Relaxed point defects in GeSn2O6 (P321)

Each is one defect in a periodic cell, named by the atoms that it adds and removes. Nearby atoms may have rearranged, and its site needn't be the most stable one. Unless it was free, the lattice is the bulk crystal's, which may come from another functional.

O in place of one Ge atom (Ge8O55Sn18, charge -3, atomic moments summing to 0.9 μB), loosely relaxed in r2SCAN:
81
Lattice="8.6134 0 -4.6144 -4.3067 7.4594 -4.6144 4.3067 7.4594 4.6144" pbc="T T T"
Sn 5.493 9.927 -6.96
Sn 5.613 5.205 -6.933
Sn 1.709 7.438 -6.886
O 7.256 9.127 -5.991
O 4.288 4.044 -5.874
O 7.161 4.31 -5.89
O 1.381 9.172 -5.857
O 0.183 6.527 -5.757
O 5.739 6.793 -5.701
O 4.174 8.994 -5.665
O 5.614 11.393 -5.652
O 3.024 6.546 -5.602
Sn 7.475 7.579 -4.746
Sn 7.038 2.659 -4.637
Sn 2.813 4.732 -4.575
Ge 4.358 7.445 -4.62
Sn -1.2 7.484 -4.577
Sn 2.789 10.156 -4.608
Sn 7.025 12.198 -4.622
Ge 8.618 14.901 -4.607
O 7.188 5.708 -3.799
O 7.254 0.803 -3.621
O 4.298 5.862 -3.563
O -2.904 8.179 -3.57
O 5.784 8.165 -3.623
O 3.057 8.33 -3.568
O 8.5 13.322 -3.572
O 8.469 3.319 -3.489
O 8.825 8.397 -3.456
O 2.86 3.079 -3.398
O 5.558 3.388 -3.385
O 0.209 8.371 -3.411
O 1.298 10.842 -3.353
O 1.434 5.688 -3.334
O -1.319 5.816 -3.335
O 7.212 10.569 -3.347
O 4.244 10.821 -3.231
O 5.751 13.114 -3.207
O 7.57 6.317 -2.56
Ge -0.009 9.949 -2.364
Sn 1.287 2.227 -2.298
Ge 4.304 2.469 -2.307
Ge 0.009 4.956 -2.284
Sn 10.247 7.284 -2.308
Sn 1.751 7.45 -2.324
Sn 5.647 9.694 -2.284
Ge 8.654 9.916 -2.334
Sn 1.313 12.642 -2.282
Sn 5.713 5.119 -2.206
Ge 4.328 12.406 -2.198
O 2.953 1.637 -1.259
O 1.276 4.024 -1.261
O 4.192 4.048 -1.291
O 0.199 6.554 -1.279
O 7.312 9.078 -1.272
O 1.391 9.175 -1.279
O 10.05 9.188 -1.338
O -0.027 11.493 -1.267
O 2.871 11.773 -1.156
O -0.126 1.504 -1.079
O 11.693 6.514 -1.065
O 3.061 6.572 -1.08
O 5.612 11.465 -1.143
O 7.062 4.313 -1.039
O 5.722 6.798 -1.022
O 4.212 9.026 -1.01
O 1.448 14.203 -0.998
O 8.986 6.632 -0.9
Sn 2.723 4.772 -0.001
Ge 4.312 7.444 0.021
Sn 7.459 7.415 0.029
Sn 2.733 10.111 0.022
O 4.266 5.852 1.002
O 5.747 8.128 1.047
O 2.997 8.307 1.042
O 1.462 5.725 1.144
O 2.877 3.122 1.184
O 1.274 10.884 1.201
O 8.769 8.367 1.29
O 4.246 10.835 1.272
O 7.304 5.812 1.378

O in place of one Ge atom (Ge8O55Sn18, charge -5, atomic moments summing to 0.9 μB), loosely relaxed in r2SCAN:
81
Lattice="8.6134 0 -4.6144 -4.3067 7.4594 -4.6144 4.3067 7.4594 4.6144" pbc="T T T"
Sn 1.641 7.44 -6.963
Sn 5.61 5.265 -6.922
Sn 5.524 9.861 -6.921
O 4.274 4.093 -5.89
O 7.154 4.268 -5.947
O 7.266 9.036 -5.92
O 1.373 9.174 -5.881
O 0.157 6.521 -5.76
O 5.687 6.85 -5.714
O 4.136 9.019 -5.658
O 5.615 11.38 -5.662
O 2.963 6.585 -5.626
Sn 7.052 2.67 -4.647
Sn 2.784 4.76 -4.6
Sn -1.203 7.494 -4.581
Ge 4.303 7.459 -4.627
Sn 2.749 10.181 -4.619
Sn 6.997 12.237 -4.634
Sn 7.476 7.436 -4.483
O 6.991 5.563 -3.87
O 7.237 0.784 -3.666
O 4.211 5.881 -3.576
O -2.914 8.152 -3.586
O 5.708 8.189 -3.606
O 2.998 8.339 -3.576
O 8.967 8.568 -3.583
O 8.495 13.338 -3.598
O 8.495 3.24 -3.465
O 2.849 3.116 -3.407
O 5.553 3.355 -3.411
O 0.197 8.358 -3.402
O 1.263 10.825 -3.352
O 1.401 5.69 -3.331
O -1.315 5.829 -3.334
O 7.193 10.597 -3.344
O 4.227 10.809 -3.226
O 5.819 13.013 -3.073
Sn 1.299 2.195 -2.356
O 7.859 6.797 -2.386
Ge 8.673 9.967 -2.364
Ge 4.294 2.484 -2.33
Ge 0.005 4.95 -2.267
Sn 5.803 5.159 -2.324
Sn 10.098 7.215 -2.296
Sn 1.724 7.433 -2.301
Sn 5.646 9.697 -2.267
Ge -0.031 9.907 -2.303
Sn 1.303 12.624 -2.286
Ge 4.301 12.381 -2.177
O 10.058 9.226 -1.369
O 1.286 3.999 -1.273
O 4.237 4.07 -1.33
O 7.34 9.127 -1.269
O 1.432 9.185 -1.309
O -0.034 11.473 -1.252
O 2.94 1.677 -1.235
O 0.17 6.536 -1.238
O 11.771 6.48 -1.169
O -0.104 1.513 -1.097
O 3.045 6.564 -1.075
O 5.69 6.78 -1.066
O 5.562 11.431 -1.086
O 2.849 11.748 -1.145
O 7.071 4.369 -1.033
O 4.2 9.018 -1.004
O 1.469 14.204 -1.024
O 9.375 6.722 -0.492
Sn 7.518 7.285 -0.182
Sn 2.763 4.729 -0.023
Ge 4.316 7.429 0.023
Sn 2.708 10.075 0.064
O 4.294 5.815 0.967
O 5.782 8.099 0.993
O 1.501 5.672 1.122
O 3.001 8.268 1.062
O 2.882 3.088 1.211
O 1.277 10.968 1.186
O 8.675 8.367 1.309
O 4.242 10.824 1.267
O 7.308 5.781 1.36
Ge 4.303 7.434 4.57

O in place of one Ge atom (Ge8O55Sn18, charge +3, atomic moments summing to 2.5 μB), loosely relaxed in r2SCAN:
81
Lattice="8.6134 0 -4.6144 -4.3067 7.4594 -4.6144 4.3067 7.4594 4.6144" pbc="T T T"
Sn 5.616 5.221 -6.902
Sn 1.746 7.461 -6.916
Sn 5.621 9.662 -6.842
O 4.258 4.059 -5.874
O 0.178 6.548 -5.858
O 1.396 9.179 -5.867
O 7.313 9.15 -5.872
O 7.181 4.35 -5.822
O 5.734 6.835 -5.686
O 5.656 11.439 -5.687
O 3.015 6.557 -5.638
O 4.175 9.051 -5.623
Sn 6.949 2.693 -4.699
Sn 7.451 7.548 -4.677
Sn 2.729 4.736 -4.611
Ge 4.316 7.432 -4.611
Sn -1.147 7.469 -4.61
Sn 2.684 10.096 -4.531
Sn 7.154 12.199 -4.5
O 7.355 0.982 -3.551
O 4.2 5.864 -3.588
O 5.736 8.12 -3.573
O -2.873 8.216 -3.6
O 8.733 3.58 -3.508
O 7.098 5.909 -3.497
O 3.034 8.325 -3.544
O 8.504 13.411 -3.537
O 2.887 3.099 -3.396
O 0.182 8.4 -3.368
O 7.172 10.517 -3.375
O 1.222 10.913 -3.388
O 4.285 10.872 -3.411
O 5.688 13.199 -3.386
O 5.68 3.431 -3.32
O 1.394 5.714 -3.336
O -1.329 5.833 -3.317
O 8.763 8.285 -3.305
O 8.772 4.85 -3.012
Sn 1.299 2.254 -2.299
Ge 4.332 2.459 -2.337
Ge 0.009 4.976 -2.295
Sn 5.604 5.259 -2.282
Sn 1.718 7.446 -2.282
Sn 5.573 9.683 -2.283
Ge 8.585 9.941 -2.309
Ge 0.027 9.97 -2.303
Ge 4.303 12.443 -2.291
Sn 1.284 12.705 -2.286
Sn 10.327 7.46 -2.242
O 2.982 1.665 -1.265
O 4.318 4.024 -1.3
O 7.109 4.187 -1.257
O 7.246 9.102 -1.251
O 1.394 9.204 -1.253
O 9.955 9.196 -1.267
O 1.294 4.035 -1.232
O 0.202 6.526 -1.177
O 8.732 6.595 -1.168
O -0.039 11.543 -1.237
O 5.572 11.498 -1.249
O 2.861 11.793 -1.25
O -0.153 1.601 -1.034
O 3.002 6.516 -1.017
O 11.585 6.561 -0.989
O 5.721 6.754 -0.962
O 4.157 9.011 -1.003
O 1.418 14.267 -1.008
Sn 2.86 4.635 -0.101
Ge 0.011 0.05 0.012
Ge 4.258 7.438 0.03
Sn 2.732 10.187 0.013
Sn 7.381 7.537 0.09
O 2.94 8.312 1.039
O 1.249 5.546 1.147
O 4.083 5.867 1.085
O 5.67 8.119 1.087
O 7.261 5.794 1.24
O 8.833 8.397 1.215
O 1.248 10.877 1.239
O 2.817 3.186 1.321
O 4.242 10.854 1.284

O in place of one Sn atom (Ge9O55Sn17, charge +2, atomic moments summing to 3.4 μB), loosely relaxed in r2SCAN:
81
Lattice="8.6134 0 -4.6144 -4.3067 7.4594 -4.6144 4.3067 7.4594 4.6144" pbc="T T T"
Sn 5.593 5.222 -6.961
Sn 1.715 7.45 -6.893
Sn 5.519 9.655 -6.871
O 4.271 4.043 -5.924
O 7.158 4.373 -5.822
O 0.187 6.513 -5.776
O 7.216 9.123 -5.843
O 1.363 9.193 -5.812
O 5.537 11.48 -5.838
O 5.725 6.784 -5.687
O 2.987 6.566 -5.592
O 4.099 8.991 -5.488
Sn 2.781 4.659 -4.685
Sn 7.02 2.717 -4.623
Ge 4.353 7.352 -4.602
Sn 7.449 7.438 -4.638
Sn -1.21 7.456 -4.605
Sn 2.695 10.239 -4.619
Sn 7.009 12.223 -4.627
O 7.296 0.903 -3.562
O 4.205 5.791 -3.618
O -2.926 8.115 -3.552
O 5.739 8.083 -3.577
O 8.445 13.35 -3.583
O 1.338 5.634 -3.493
O 8.846 8.407 -3.494
O 2.865 3.099 -3.388
O 5.58 3.405 -3.352
O -1.35 5.78 -3.386
O 7.164 10.578 -3.424
O 8.533 3.378 -3.32
O 7.288 5.806 -3.347
O 0.117 8.306 -3.286
O 1.249 10.8 -3.321
O 4.2 10.823 -3.335
O 5.662 13.173 -3.331
O 3.098 8.201 -3.242
Sn 5.622 9.695 -2.351
Ge 8.626 9.944 -2.385
Sn 1.297 2.263 -2.286
Ge 4.301 2.485 -2.32
Ge -0.033 5.046 -2.262
Ge 8.616 4.971 -2.295
Sn 5.614 5.222 -2.301
O 2.364 7.466 -2.301
Sn 10.352 7.466 -2.349
Ge -0.077 9.902 -2.3
Ge 4.28 12.425 -2.274
Sn 1.247 12.692 -2.32
O 3.11 6.74 -1.424
O -0.146 11.561 -1.353
O 1.31 4.146 -1.285
O 4.235 4.087 -1.256
O 8.813 6.549 -1.262
O 0.14 6.639 -1.335
O 7.308 9.092 -1.324
O 10.018 9.209 -1.325
O 5.565 11.473 -1.25
O 2.963 1.671 -1.246
O 7.156 4.38 -1.206
O 2.831 11.814 -1.237
O 11.616 6.577 -1.058
O 1.313 9.304 -1.121
O -0.123 1.599 -1.016
O 5.755 6.819 -1.049
O 4.227 9.111 -1.009
O 1.392 14.249 -1.039
Sn 2.724 4.651 0.049
Sn 7.483 7.461 -0.011
Ge 12.89 7.467 0.005
Ge 4.398 7.562 -0.009
Sn 2.801 10.247 0.047
O 4.144 5.91 0.871
O 3.017 8.334 0.96
O 5.774 8.149 1.055
O 2.807 3.04 1.228
O 1.394 5.71 1.224
O 1.263 10.908 1.191
O 7.249 5.809 1.28
O 8.795 8.368 1.259
O 4.241 10.871 1.338

O in place of one Sn atom (Ge9O55Sn17, charge -2), loosely relaxed in r2SCAN:
81
Lattice="8.6134 0 -4.6144 -4.3067 7.4594 -4.6144 4.3067 7.4594 4.6144" pbc="T T T"
Sn 5.592 5.24 -6.93
Sn 1.719 7.465 -6.916
Sn 5.64 9.705 -6.934
O 4.242 4.063 -5.918
O 7.289 9.092 -5.902
O 1.388 9.214 -5.937
O 7.093 4.306 -5.807
O 0.189 6.548 -5.814
O 4.187 9.031 -5.751
O 5.551 11.489 -5.818
O 5.692 6.8 -5.669
O 2.977 6.585 -5.611
Sn 7.027 2.693 -4.603
Sn 2.802 4.749 -4.642
Sn -1.163 7.496 -4.589
Ge 4.292 7.516 -4.595
Sn 7.44 7.452 -4.637
Sn 2.74 10.134 -4.598
Sn 7.052 12.207 -4.647
O 4.26 5.856 -3.652
O 7.285 0.873 -3.622
O -2.913 8.146 -3.615
O 5.784 8.154 -3.607
O 3.184 8.504 -3.568
O 8.473 13.358 -3.592
O 0.18 8.382 -3.486
O 2.84 3.119 -3.424
O 5.544 3.407 -3.408
O 8.765 8.376 -3.369
O 7.155 10.594 -3.403
O 1.263 10.898 -3.419
O 8.537 3.394 -3.334
O -1.317 5.835 -3.297
O 7.251 5.807 -3.28
O 4.273 10.939 -3.342
O 5.715 13.189 -3.333
O 1.567 5.7 -3.087
Sn 1.244 2.262 -2.359
O 2.159 6.8 -2.42
Sn 5.563 9.714 -2.35
Ge 8.599 9.948 -2.357
Ge 4.277 2.464 -2.348
Ge 8.583 4.96 -2.258
Sn 5.577 5.188 -2.294
Sn 10.304 7.458 -2.329
Ge 0.125 9.774 -2.337
Ge 4.304 12.468 -2.269
Sn 1.26 12.66 -2.334
Ge -0.047 5.04 -2.12
O 2.92 1.633 -1.343
O 4.218 4.023 -1.291
O 7.249 9.127 -1.288
O 9.992 9.205 -1.29
O -0.103 11.542 -1.328
O 1.227 3.98 -1.183
O 7.141 4.326 -1.194
O 2.992 6.385 -1.158
O 8.779 6.539 -1.2
O 1.394 9.259 -1.196
O 5.586 11.523 -1.2
O 2.859 11.852 -1.227
O -0.152 1.569 -1.063
O 11.612 6.575 -1.062
O 5.695 6.792 -1.061
O 0.123 6.434 -1.034
O 4.217 9.075 -0.999
O 1.418 14.224 -1.041
Ge 4.265 7.483 -0.06
Sn 2.698 4.668 0.03
Sn 7.407 7.475 -0.015
Sn 2.688 10.189 -0.046
O 4.143 5.895 0.941
O 5.69 8.131 1.013
O 2.983 8.333 0.993
O 2.869 3.082 1.219
O 8.776 8.368 1.2
O 1.252 10.912 1.232
O 1.4 5.676 1.328
O 7.257 5.852 1.282
O 4.223 10.94 1.287
Ge 4.304 7.459 4.583

O in place of one Sn atom (Ge9O55Sn17, charge -4), loosely relaxed in r2SCAN:
81
Lattice="8.6134 0 -4.6144 -4.3067 7.4594 -4.6144 4.3067 7.4594 4.6144" pbc="T T T"
Sn 5.67 9.76 -6.95
Sn 5.519 5.262 -6.861
Sn 1.743 7.464 -6.888
O 4.213 4.057 -5.867
O 0.177 6.572 -5.854
O 7.296 9.135 -5.895
O 1.412 9.211 -5.918
O 3.191 6.593 -5.808
O 5.567 11.522 -5.805
O 7.055 4.375 -5.71
O 5.761 6.865 -5.671
O 4.246 9.092 -5.715
Sn 7.037 2.702 -4.586
Sn 2.77 4.845 -4.599
Sn -1.153 7.47 -4.555
Ge 4.343 7.531 -4.604
Sn 7.49 7.47 -4.645
Sn 2.756 10.109 -4.573
Sn 7.066 12.206 -4.627
O 4.381 5.86 -3.706
O 7.295 0.889 -3.599
O 0.885 5.151 -3.597
O 1.821 6.333 -3.603
O -2.909 8.185 -3.598
O 5.821 8.173 -3.591
O 3.172 8.431 -3.579
O 8.486 13.354 -3.615
O 0.135 8.466 -3.501
O 2.859 3.162 -3.403
O 5.574 3.411 -3.373
O 7.154 10.587 -3.393
O 1.31 10.898 -3.382
O 8.537 3.419 -3.319
O 7.274 5.838 -3.26
O 8.775 8.388 -3.347
O 4.272 10.913 -3.329
O 5.722 13.197 -3.338
O -1.456 5.864 -3.242
Sn 1.253 2.3 -2.35
Ge 4.29 2.477 -2.33
Sn 5.583 5.219 -2.261
Sn 10.311 7.463 -2.297
Sn 5.567 9.698 -2.307
Ge 0.118 9.824 -2.33
Ge 8.592 9.96 -2.328
Ge 4.333 12.45 -2.253
Sn 1.313 12.651 -2.269
Ge 8.585 4.984 -2.236
Ge -0.111 5.04 -2.099
O 2.933 1.634 -1.338
O 4.262 4.019 -1.265
O 7.267 9.123 -1.264
O 10.002 9.219 -1.267
O -0.072 11.537 -1.275
O 5.645 11.517 -1.267
O 1.233 4.026 -1.182
O 7.156 4.326 -1.175
O 8.788 6.556 -1.166
O 1.374 9.263 -1.183
O 2.898 11.833 -1.178
O 0.175 6.501 -1.118
O -0.125 1.58 -1.017
O 3.118 6.468 -1.047
O 11.611 6.591 -1.024
O 5.767 6.792 -1.012
O 1.444 14.238 -1.004
O 4.24 9.078 -0.945
Ge 0.011 0.016 -0.009
Sn 2.736 4.809 -0.01
Ge 4.254 7.426 -0.032
Sn 7.417 7.483 0.034
Sn 2.665 10.137 0.005
O 5.71 8.149 1.043
O 2.975 8.302 1.036
O 4.225 5.895 1.106
O 2.875 3.194 1.22
O 8.806 8.387 1.208
O 1.38 5.709 1.34
O 7.289 5.834 1.305
O 1.215 10.927 1.27
O 3.984 10.733 1.464

O in place of one Sn atom (Ge9O55Sn17, charge +3, atomic moments summing to 2.4 μB), loosely relaxed in r2SCAN:
81
Lattice="8.6134 0 -4.6144 -4.3067 7.4594 -4.6144 4.3067 7.4594 4.6144" pbc="T T T"
Sn 5.594 5.227 -6.936
Sn 1.715 7.45 -6.895
Sn 5.531 9.648 -6.884
O 4.262 4.05 -5.921
O 7.27 9.021 -5.933
O 5.561 11.475 -5.853
O 7.163 4.351 -5.837
O 0.175 6.523 -5.796
O 1.346 9.187 -5.783
O 5.735 6.784 -5.658
O 2.983 6.569 -5.591
O 4.109 8.993 -5.493
Sn 2.768 4.668 -4.666
Sn -1.226 7.461 -4.664
Sn 7.021 2.713 -4.62
Ge 4.339 7.354 -4.604
Sn 7.415 7.458 -4.56
Sn 2.71 10.254 -4.632
Sn 7.014 12.226 -4.612
O 7.304 0.905 -3.554
O 4.193 5.799 -3.608
O -2.913 8.115 -3.571
O 5.711 8.101 -3.562
O 8.463 13.35 -3.58
O 1.299 5.649 -3.499
O 8.83 8.4 -3.457
O 2.855 3.096 -3.389
O 0.148 8.375 -3.383
O 7.171 10.553 -3.446
O 5.586 3.401 -3.341
O 8.542 3.376 -3.322
O 7.277 5.798 -3.345
O -1.298 5.901 -3.272
O 1.256 10.832 -3.348
O 4.195 10.823 -3.325
O 5.668 13.169 -3.331
O 3.07 8.201 -3.242
Ge 8.63 9.947 -2.368
Sn 1.293 2.24 -2.295
Ge 4.295 2.489 -2.328
Ge -0.008 4.96 -2.273
Ge 8.619 4.969 -2.302
Sn 5.607 5.22 -2.295
O 2.339 7.488 -2.315
Sn 10.355 7.464 -2.342
Sn 5.624 9.712 -2.334
Ge -0.037 9.95 -2.3
Ge 4.281 12.429 -2.274
Sn 1.252 12.705 -2.332
O 3.071 6.769 -1.457
O 1.307 4.112 -1.264
O 4.226 4.092 -1.261
O 8.822 6.538 -1.265
O 0.146 6.564 -1.257
O 7.303 9.098 -1.314
O 10.02 9.207 -1.314
O -0.118 11.557 -1.328
O 2.958 1.682 -1.249
O 7.166 4.385 -1.213
O 5.565 11.484 -1.248
O 2.829 11.841 -1.213
O 11.618 6.567 -1.056
O 1.279 9.261 -1.112
O -0.13 1.586 -1.024
O 5.748 6.817 -1.05
O 4.218 9.104 -1.014
O 1.385 14.249 -1.048
Sn 7.494 7.46 -0.019
Ge 12.885 7.465 0.007
Ge 4.402 7.563 -0.002
Sn 2.776 10.223 0.02
Sn 2.731 4.635 0.055
O 4.135 5.913 0.87
O 3.01 8.328 0.955
O 5.781 8.134 1.056
O 2.82 3.053 1.249
O 1.372 5.73 1.173
O 1.273 10.914 1.197
O 7.254 5.806 1.27
O 8.798 8.371 1.259
O 4.246 10.858 1.301

O in place of one Sn atom (Ge9O55Sn17, charge +1, atomic moments summing to 0.8 μB), loosely relaxed in r2SCAN:
81
Lattice="8.6134 0 -4.6144 -4.3067 7.4594 -4.6144 4.3067 7.4594 4.6144" pbc="T T T"
Sn 5.607 5.21 -6.935
Sn 1.711 7.451 -6.909
Sn 5.559 9.657 -6.869
O 4.243 4.061 -5.906
O 0.15 6.549 -5.863
O 7.244 9.105 -5.853
O 7.18 4.369 -5.834
O 1.364 9.195 -5.83
O 5.553 11.477 -5.827
O 5.731 6.792 -5.677
O 2.979 6.586 -5.589
O 4.111 9 -5.495
Sn 7.044 2.728 -4.625
Sn 2.73 4.704 -4.637
Sn -1.195 7.439 -4.619
Ge 4.35 7.363 -4.6
Sn 7.461 7.454 -4.619
Sn 2.691 10.227 -4.616
Sn 7.034 12.212 -4.619
O 7.303 0.899 -3.569
O 4.22 5.802 -3.622
O -2.915 8.126 -3.57
O 5.736 8.097 -3.57
O 8.465 13.347 -3.577
O 1.344 5.648 -3.466
O 2.858 3.09 -3.395
O 5.588 3.403 -3.356
O -1.352 5.803 -3.364
O 8.793 8.374 -3.386
O 7.167 10.567 -3.418
O 1.218 10.855 -3.398
O 8.545 3.371 -3.303
O 7.29 5.802 -3.34
O 3.081 8.205 -3.254
O 0.137 8.316 -3.338
O 4.196 10.825 -3.334
O 5.676 13.167 -3.346
Sn 1.286 2.266 -2.295
Ge 4.293 2.481 -2.334
Ge 8.62 4.969 -2.284
Ge 0.029 5.068 -2.298
Sn 5.615 5.215 -2.302
O 2.322 7.467 -2.314
Sn 10.339 7.467 -2.331
Sn 5.617 9.709 -2.342
Ge 0.005 9.867 -2.291
Ge 8.617 9.944 -2.344
Ge 4.276 12.437 -2.287
Sn 1.246 12.69 -2.343
O 3.08 6.762 -1.427
O 2.96 1.663 -1.259
O 4.219 4.089 -1.28
O 0.159 6.614 -1.281
O 7.283 9.112 -1.283
O 10.02 9.215 -1.293
O -0.098 11.536 -1.322
O 5.563 11.495 -1.262
O 1.27 4.084 -1.225
O 7.16 4.369 -1.212
O 8.813 6.536 -1.233
O 1.343 9.284 -1.157
O 2.829 11.837 -1.244
O 11.623 6.564 -1.059
O 5.738 6.814 -1.052
O -0.131 1.581 -1.031
O 4.235 9.116 -1
O 1.393 14.243 -1.049
Sn 2.715 4.63 0.046
Sn 7.465 7.465 -0.011
Ge 12.901 7.46 0.004
Ge 4.37 7.56 -0.016
Sn 2.755 10.229 0.003
O 4.122 5.91 0.866
O 3 8.335 0.965
O 5.752 8.134 1.06
O 1.398 5.704 1.241
O 7.241 5.8 1.245
O 8.798 8.377 1.232
O 1.258 10.892 1.214
O 2.839 3.046 1.256
O 4.245 10.881 1.294

O in place of one Sn atom (Ge9O55Sn17, charge -1, atomic moments summing to 0.9 μB), loosely relaxed in r2SCAN:
81
Lattice="8.6134 0 -4.6144 -4.3067 7.4594 -4.6144 4.3067 7.4594 4.6144" pbc="T T T"
Sn 5.599 5.24 -6.944
Sn 1.707 7.455 -6.922
Sn 5.629 9.693 -6.918
O 4.263 4.059 -5.922
O 7.284 9.088 -5.894
O 1.388 9.212 -5.934
O 7.1 4.315 -5.802
O 0.183 6.543 -5.822
O 5.553 11.481 -5.818
O 5.704 6.787 -5.658
O 4.175 9.027 -5.691
O 2.983 6.574 -5.623
Sn 2.821 4.738 -4.664
Sn 7.028 2.689 -4.601
Sn -1.158 7.501 -4.593
Ge 4.304 7.479 -4.6
Sn 7.44 7.463 -4.624
Sn 2.716 10.133 -4.592
Sn 7.056 12.203 -4.649
O 7.289 0.87 -3.611
O 4.233 5.858 -3.625
O -2.912 8.134 -3.598
O 5.762 8.153 -3.597
O 3.137 8.429 -3.555
O 8.474 13.353 -3.596
O 0.187 8.375 -3.475
O 2.836 3.138 -3.42
O 5.543 3.412 -3.409
O 8.778 8.374 -3.377
O 7.166 10.591 -3.401
O 1.253 10.899 -3.422
O 8.539 3.382 -3.326
O -1.308 5.835 -3.3
O 7.261 5.809 -3.29
O 4.252 10.895 -3.33
O 5.704 13.172 -3.341
O 1.564 5.782 -3.089
Sn 1.251 2.263 -2.351
Ge 8.618 9.945 -2.36
Ge 4.279 2.471 -2.349
Ge 8.592 4.954 -2.261
Sn 5.592 5.188 -2.297
O 2.02 6.883 -2.312
Sn 10.314 7.453 -2.332
Sn 5.594 9.722 -2.335
Ge 0.109 9.785 -2.338
Ge 4.294 12.458 -2.275
Sn 1.255 12.669 -2.338
Ge -0.057 5.018 -2.136
O 2.926 1.648 -1.335
O 4.216 4.043 -1.293
O 7.269 9.124 -1.285
O 10.006 9.202 -1.295
O -0.099 11.536 -1.336
O 1.235 3.998 -1.196
O 7.146 4.324 -1.197
O 2.955 6.434 -1.222
O 8.787 6.533 -1.21
O 1.402 9.242 -1.219
O 5.587 11.527 -1.199
O 2.852 11.852 -1.232
O -0.144 1.573 -1.054
O 11.622 6.57 -1.068
O 5.692 6.8 -1.069
O 0.128 6.436 -1.048
O 4.222 9.084 -1.006
O 1.421 14.232 -1.044
Sn 2.686 10.191 -0.057
Sn 2.703 4.652 0.03
Ge 4.297 7.515 -0.044
Sn 7.423 7.466 -0.019
O 4.134 5.903 0.903
O 5.711 8.135 1.019
O 2.991 8.339 0.988
O 2.864 3.068 1.225
O 8.776 8.374 1.2
O 1.263 10.91 1.224
O 1.408 5.672 1.314
O 7.253 5.84 1.271
O 4.236 10.946 1.283
Ge 4.306 7.458 4.587

O in place of one Sn atom (Ge9O55Sn17, charge -3, atomic moments summing to 0.9 μB), loosely relaxed in r2SCAN:
81
Lattice="8.6134 0 -4.6144 -4.3067 7.4594 -4.6144 4.3067 7.4594 4.6144" pbc="T T T"
Sn 5.591 5.223 -6.929
Sn 1.725 7.47 -6.906
Sn 5.65 9.737 -6.948
O 4.239 4.051 -5.925
O 7.287 9.084 -5.923
O 1.414 9.214 -5.924
O 7.095 4.307 -5.798
O 0.188 6.559 -5.816
O 5.551 11.5 -5.812
O 5.696 6.773 -5.659
O 4.21 9.029 -5.74
O 2.994 6.591 -5.613
Sn 2.792 4.721 -4.672
Sn 7.467 7.43 -4.663
Sn 7.021 2.695 -4.594
Sn -1.175 7.493 -4.587
Ge 4.307 7.5 -4.578
Sn 2.765 10.133 -4.586
Sn 7.053 12.2 -4.633
O 7.291 0.884 -3.602
O 4.224 5.844 -3.64
O 5.83 8.109 -3.608
O -2.912 8.157 -3.596
O 8.472 13.357 -3.575
O 0.147 8.464 -3.543
O 3.332 8.566 -3.483
O 2.849 3.117 -3.42
O 5.548 3.416 -3.399
O 1.326 5.569 -3.397
O 8.767 8.365 -3.373
O 7.133 10.574 -3.408
O 1.3 10.894 -3.396
O 4.289 10.966 -3.363
O 8.531 3.403 -3.332
O -1.345 5.835 -3.295
O 7.245 5.798 -3.286
O 5.733 13.197 -3.321
O 1.799 6.834 -3.076
Sn 1.248 2.26 -2.355
Sn 5.506 9.662 -2.368
Ge 8.575 9.932 -2.364
Ge 4.286 2.472 -2.333
Ge 8.574 4.972 -2.251
Sn 5.56 5.213 -2.274
Sn 10.307 7.458 -2.311
Ge 0.114 9.813 -2.335
Ge 4.324 12.465 -2.26
Sn 1.302 12.645 -2.284
Ge -0.047 5.012 -2.145
O 2.927 1.627 -1.342
O 4.247 4.012 -1.275
O 7.234 9.125 -1.293
O 9.977 9.206 -1.275
O -0.082 11.524 -1.28
O 1.263 4.008 -1.218
O 7.144 4.323 -1.192
O 8.775 6.546 -1.185
O 1.382 9.251 -1.206
O 5.593 11.493 -1.238
O 2.888 11.83 -1.201
O 0.149 6.435 -1.091
O -0.138 1.577 -1.031
O 3.089 6.466 -1.022
O 11.599 6.582 -1.018
O 5.744 6.779 -1.021
O 1.427 14.219 -0.999
O 4.253 9.076 -0.925
Sn 2.732 4.787 0.004
Ge 4.247 7.421 -0.023
Sn 7.407 7.484 0.005
Sn 2.687 10.139 -0.032
O 5.705 8.12 1.045
O 4.2 5.892 1.111
O 3.003 8.349 1.066
O 2.865 3.163 1.217
O 8.792 8.38 1.209
O 1.242 10.895 1.236
O 1.376 5.697 1.339
O 7.284 5.855 1.311
O 4.178 10.89 1.315
Ge 4.304 7.463 4.606
